Relaxed surfaces of NiPt5MgAu3 (Pmm2)

Miller indices refer to the conventional cell with roughly a = 3.9 Å, b = 3.9 Å, c = 20.0 Å. A slab's termination, or an adsorbate's site, needn't be the most stable one. Unless it was free, the lattice is the bulk crystal's, which may come from another functional.

A (001) slab with H2O added as an adsorbate (Au24H2Mg8Ni8OPt40, net moment 0.2 μB), relaxed in r2SCAN with the first 72 atoms held:
83
Lattice="3.9427 3.9817 0 -3.9427 3.9817 0 0 0 51.7405" pbc="T T F"
Au -1.971 1.991 5.945
Au 1.971 1.991 5.945
Au 0 0 5.977
Au 0 3.982 5.977
Au 0 1.991 8.069
Pt -1.971 3.982 8.059
Pt 1.971 3.982 8.059
Au 0 5.973 8.069
Au 0 0 10.165
Au -1.971 1.991 10.22
Au 1.971 1.991 10.22
Au 0 3.982 10.165
Pt 0 1.991 12.313
Pt -1.971 3.982 12.284
Pt 1.971 3.982 12.284
Pt 0 5.973 12.313
Mg 0 0 14.22
Pt -1.971 1.991 14.231
Pt 1.971 1.991 14.231
Mg 0 3.982 14.22
Pt 0 1.991 16.202
Pt -1.971 3.982 16.211
Pt 1.971 3.982 16.211
Pt 0 5.973 16.202
Ni 0 0 17.895
Ni -1.971 1.991 17.893
Ni 1.971 1.991 17.893
Ni 0 3.982 17.895
Pt 0 1.991 19.583
Pt -1.971 3.982 19.565
Pt 1.971 3.982 19.565
Pt 0 5.973 19.583
Mg 0 0 21.564
Pt -1.971 1.991 21.559
Pt 1.971 1.991 21.559
Mg 0 3.982 21.564
Pt 0 1.991 23.528
Pt 0 5.973 23.528
Au -1.971 3.982 23.576
Au 1.971 3.982 23.576
Au 0 0 25.733
Au -1.971 1.991 25.664
Au 1.971 1.991 25.664
Au 0 3.982 25.733
Au 0 1.991 27.816
Pt -1.971 3.982 27.824
Pt 1.971 3.982 27.824
Au 0 5.973 27.816
Au 0 0 29.919
Au 0 3.982 29.919
Au -1.971 1.991 29.974
Au 1.971 1.991 29.974
Pt -1.971 3.982 32.038
Pt 1.971 3.982 32.038
Pt 0 1.991 32.067
Pt 0 5.973 32.067
Mg 0 0 33.974
Pt -1.971 1.991 33.985
Pt 1.971 1.991 33.985
Mg 0 3.982 33.974
Pt 0 1.991 35.956
Pt -1.971 3.982 35.965
Pt 1.971 3.982 35.965
Pt 0 5.973 35.956
Ni 0 0 37.649
Ni -1.971 1.991 37.647
Ni 1.971 1.991 37.647
Ni 0 3.982 37.649
Pt 0 1.991 39.337
Pt -1.971 3.982 39.319
Pt 1.971 3.982 39.319
Pt 0 5.973 39.337
Pt -1.95 1.991 41.312
Pt 1.952 1.991 41.294
Mg -3.935 3.982 41.317
Mg 0.007 3.981 41.317
Pt 0.069 1.99 43.244
Pt 0.014 5.973 43.176
Au -1.943 3.976 43.327
Au 1.998 3.987 43.326
H -1.026 1.167 45.715
H -1.135 2.682 45.691
O -0.488 1.968 45.759

A (001) slab with H2O added as an adsorbate (Au24H2Mg8Ni8OPt40, net moment 0.2 μB), relaxed in r2SCAN with the first 72 atoms held:
83
Lattice="3.9427 3.9817 0 -3.9427 3.9817 0 0 0 51.7405" pbc="T T F"
Au -1.971 1.991 5.945
Au 1.971 1.991 5.945
Au 0 0 5.977
Au 0 3.982 5.977
Au 0 1.991 8.069
Pt -1.971 3.982 8.059
Pt 1.971 3.982 8.059
Au 0 5.973 8.069
Au 0 0 10.165
Au -1.971 1.991 10.22
Au 1.971 1.991 10.22
Au 0 3.982 10.165
Pt 0 1.991 12.313
Pt -1.971 3.982 12.284
Pt 1.971 3.982 12.284
Pt 0 5.973 12.313
Mg 0 0 14.22
Pt -1.971 1.991 14.231
Pt 1.971 1.991 14.231
Mg 0 3.982 14.22
Pt 0 1.991 16.202
Pt -1.971 3.982 16.211
Pt 1.971 3.982 16.211
Pt 0 5.973 16.202
Ni 0 0 17.895
Ni -1.971 1.991 17.893
Ni 1.971 1.991 17.893
Ni 0 3.982 17.895
Pt 0 1.991 19.583
Pt -1.971 3.982 19.565
Pt 1.971 3.982 19.565
Pt 0 5.973 19.583
Mg 0 0 21.564
Pt -1.971 1.991 21.559
Pt 1.971 1.991 21.559
Mg 0 3.982 21.564
Pt 0 1.991 23.528
Pt 0 5.973 23.528
Au -1.971 3.982 23.576
Au 1.971 3.982 23.576
Au 0 0 25.733
Au -1.971 1.991 25.664
Au 1.971 1.991 25.664
Au 0 3.982 25.733
Au 0 1.991 27.816
Pt -1.971 3.982 27.824
Pt 1.971 3.982 27.824
Au 0 5.973 27.816
Au 0 0 29.919
Au 0 3.982 29.919
Au -1.971 1.991 29.974
Au 1.971 1.991 29.974
Pt -1.971 3.982 32.038
Pt 1.971 3.982 32.038
Pt 0 1.991 32.067
Pt 0 5.973 32.067
Mg 0 0 33.974
Pt -1.971 1.991 33.985
Pt 1.971 1.991 33.985
Mg 0 3.982 33.974
Pt 0 1.991 35.956
Pt -1.971 3.982 35.965
Pt 1.971 3.982 35.965
Pt 0 5.973 35.956
Ni 0 0 37.649
Ni -1.971 1.991 37.647
Ni 1.971 1.991 37.647
Ni 0 3.982 37.649
Pt 0 1.991 39.337
Pt -1.971 3.982 39.319
Pt 1.971 3.982 39.319
Pt 0 5.973 39.337
Mg 0.002 0.002 41.313
Pt -1.971 1.994 41.302
Pt 1.971 1.991 41.306
Mg -0.002 3.984 41.313
Pt -0.007 1.998 43.168
Pt 0.007 5.98 43.168
Au 1.971 3.985 43.345
Au -1.971 4.007 43.354
H -2.731 2.769 45.877
H -1.212 2.769 45.877
O -1.971 3.355 45.982

A (001) slab with H2O added as an adsorbate (Au24H2Mg8Ni8OPt40, net moment 0.3 μB), relaxed in r2SCAN with the first 72 atoms held:
83
Lattice="3.9427 3.9817 0 -3.9427 3.9817 0 0 0 51.7405" pbc="T T F"
Au -1.971 3.982 5.892
Au 1.971 3.982 5.892
Pt 0 1.991 6.058
Pt 0 5.973 6.058
Mg 0 0 7.918
Pt -1.971 1.991 7.932
Pt 1.971 1.991 7.932
Mg 0 3.982 7.918
Pt 0 1.991 9.904
Pt -1.971 3.982 9.921
Pt 1.971 3.982 9.921
Pt 0 5.973 9.904
Ni 0 0 11.591
Ni -1.971 1.991 11.593
Ni 1.971 1.991 11.593
Ni 0 3.982 11.591
Pt 0 1.991 13.284
Pt -1.971 3.982 13.276
Pt 1.971 3.982 13.276
Pt 0 5.973 13.284
Mg 0 0 15.267
Pt -1.971 1.991 15.256
Pt 1.971 1.991 15.256
Mg 0 3.982 15.267
Pt 0 1.991 17.173
Pt -1.971 3.982 17.202
Pt 1.971 3.982 17.202
Pt 0 5.973 17.173
Au 0 0 19.321
Au -1.971 1.991 19.266
Au 1.971 1.991 19.266
Au 0 3.982 19.321
Au 0 1.991 21.424
Pt -1.971 3.982 21.416
Pt 1.971 3.982 21.416
Au 0 5.973 21.424
Au 0 0 23.507
Au 0 3.982 23.507
Au -1.971 1.991 23.576
Au 1.971 1.991 23.576
Pt 0 1.991 25.713
Au -1.971 3.982 25.664
Au 1.971 3.982 25.664
Pt 0 5.973 25.713
Mg 0 0 27.677
Pt -1.971 1.991 27.681
Pt 1.971 1.991 27.681
Mg 0 3.982 27.677
Pt 0 1.991 29.658
Pt -1.971 3.982 29.675
Pt 1.971 3.982 29.675
Pt 0 5.973 29.658
Ni 0 0 31.345
Ni -1.971 1.991 31.347
Ni 1.971 1.991 31.347
Ni 0 3.982 31.345
Pt 0 1.991 33.038
Pt -1.971 3.982 33.03
Pt 1.971 3.982 33.03
Pt 0 5.973 33.038
Mg 0 0 35.021
Pt -1.971 1.991 35.01
Pt 1.971 1.991 35.01
Mg 0 3.982 35.021
Pt 0 1.991 36.927
Pt 0 5.973 36.927
Pt -1.971 3.982 36.956
Pt 1.971 3.982 36.956
Au -1.971 1.991 39.02
Au 1.971 1.991 39.02
Au 0 0 39.075
Au 0 3.982 39.075
Au 0.004 1.991 41.166
Pt -1.971 3.986 41.178
Pt 1.972 3.977 41.178
Au -0.003 5.973 41.165
Au 0.002 3.987 43.248
Au 0.002 7.958 43.248
Au -1.963 1.991 43.286
Au -1.968 5.973 43.31
H 0.835 1.23 45.927
H 0.835 2.752 45.927
O 1.424 1.991 46

A (001) slab with NH3 added as an adsorbate (Au24H3Mg8NNi8Pt40), relaxed in r2SCAN with the first 72 atoms held:
84
Lattice="3.9427 3.9817 0 -3.9427 3.9817 0 0 0 51.7405" pbc="T T F"
Au -1.971 1.991 5.945
Au 1.971 1.991 5.945
Au 0 0 5.977
Au 0 3.982 5.977
Au 0 1.991 8.069
Pt -1.971 3.982 8.059
Pt 1.971 3.982 8.059
Au 0 5.973 8.069
Au 0 0 10.165
Au -1.971 1.991 10.22
Au 1.971 1.991 10.22
Au 0 3.982 10.165
Pt 0 1.991 12.313
Pt -1.971 3.982 12.284
Pt 1.971 3.982 12.284
Pt 0 5.973 12.313
Mg 0 0 14.22
Pt -1.971 1.991 14.231
Pt 1.971 1.991 14.231
Mg 0 3.982 14.22
Pt 0 1.991 16.202
Pt -1.971 3.982 16.211
Pt 1.971 3.982 16.211
Pt 0 5.973 16.202
Ni 0 0 17.895
Ni -1.971 1.991 17.893
Ni 1.971 1.991 17.893
Ni 0 3.982 17.895
Pt 0 1.991 19.583
Pt -1.971 3.982 19.565
Pt 1.971 3.982 19.565
Pt 0 5.973 19.583
Mg 0 0 21.564
Pt -1.971 1.991 21.559
Pt 1.971 1.991 21.559
Mg 0 3.982 21.564
Pt 0 1.991 23.528
Pt 0 5.973 23.528
Au -1.971 3.982 23.576
Au 1.971 3.982 23.576
Au 0 0 25.733
Au -1.971 1.991 25.664
Au 1.971 1.991 25.664
Au 0 3.982 25.733
Au 0 1.991 27.816
Pt -1.971 3.982 27.824
Pt 1.971 3.982 27.824
Au 0 5.973 27.816
Au 0 0 29.919
Au 0 3.982 29.919
Au -1.971 1.991 29.974
Au 1.971 1.991 29.974
Pt -1.971 3.982 32.038
Pt 1.971 3.982 32.038
Pt 0 1.991 32.067
Pt 0 5.973 32.067
Mg 0 0 33.974
Pt -1.971 1.991 33.985
Pt 1.971 1.991 33.985
Mg 0 3.982 33.974
Pt 0 1.991 35.956
Pt -1.971 3.982 35.965
Pt 1.971 3.982 35.965
Pt 0 5.973 35.956
Ni 0 0 37.649
Ni -1.971 1.991 37.647
Ni 1.971 1.991 37.647
Ni 0 3.982 37.649
Pt 0 1.991 39.337
Pt -1.971 3.982 39.319
Pt 1.971 3.982 39.319
Pt 0 5.973 39.337
Mg -0.013 3.979 41.317
Mg 3.929 3.985 41.317
Pt -1.916 5.973 41.294
Pt 1.947 5.973 41.319
Pt -0.02 1.991 43.183
Au -2.045 3.948 43.322
Au 1.898 4.015 43.322
Pt -0.19 5.973 43.324
N 0.428 5.973 45.45
H 1.442 5.973 45.499
H 0.066 5.142 45.903
H 0.066 6.803 45.903
